Relaxed point defects in SeAs2Te2 (R-3m)

Each is one defect in a periodic cell, named by the atoms that it adds and removes. Nearby atoms may have rearranged, and its site needn't be the most stable one. Unless it was free, the lattice is the bulk crystal's, which may come from another functional.

One Te vacancy (As24Se12Te23), relaxed in r2SCAN+rVV10:
59
Lattice="5.931 -10.2729 0 1.977 7.99 9.8478 -7.9081 9.1314 19.6956" pbc="T T T"
Te 3.917 -6.843 6.537
Te 1.963 -3.459 6.537
Te 5.939 -3.42 6.512
Te 3.961 -0.001 6.528
Te 1.979 3.43 6.528
As 3.948 -4.569 8.081
As 3.975 2.295 8.147
As 2.207 -1.273 8.178
As 6.029 -1.14 8.171
As 0.001 2.548 8.178
As 2.027 5.791 8.171
Se 3.831 -2.243 9.68
Se -0.027 4.439 9.68
Se 5.898 1.106 9.842
Se 3.907 4.554 9.842
Se 2.01 1.16 10.001
As 1.818 -3.376 11.547
As 3.92 0.134 11.505
As -2.015 3.262 11.547
As 2.076 3.327 11.505
As 0.007 0.004 11.587
As -0.049 6.82 11.928
Te 3.958 2.285 13.132
Te 1.94 -1.155 13.159
Te -0.03 2.258 13.159
Te 2 5.715 13.245
Te 0.018 9.147 13.245
Te -2.025 5.68 13.287
Te 0.028 -2.271 16.39
Te 1.968 1.137 16.42
Te -1.953 1.16 16.39
Te -3.958 4.564 16.409
Te 0.023 4.621 16.385
Te -1.917 7.982 16.385
As 0.175 6.949 17.577
As -1.938 3.432 17.981
As -3.928 6.879 17.981
As -0.01 -0.006 18.077
As 1.982 3.364 18.091
As -2.026 10.307 18.091
Se -0.004 2.266 19.672
Se 3.913 2.259 19.65
Se -1.958 5.718 19.709
Se -3.971 9.137 19.672
Se 1.959 5.646 19.827
Se -0.062 9.147 19.827
As -3.782 4.665 21.214
As 0.051 4.612 21.311
As -1.911 8.011 21.311
As -2.026 1.16 21.442
As -5.939 7.938 21.442
As -3.989 11.394 21.369
Te -2.025 3.41 22.968
Te -3.991 6.815 22.968
Te -0.056 6.816 22.992
Te -2.019 10.245 23
Te -5.953 10.26 22.995
Te -4 13.675 23
Se -0.054 6.818 29.431
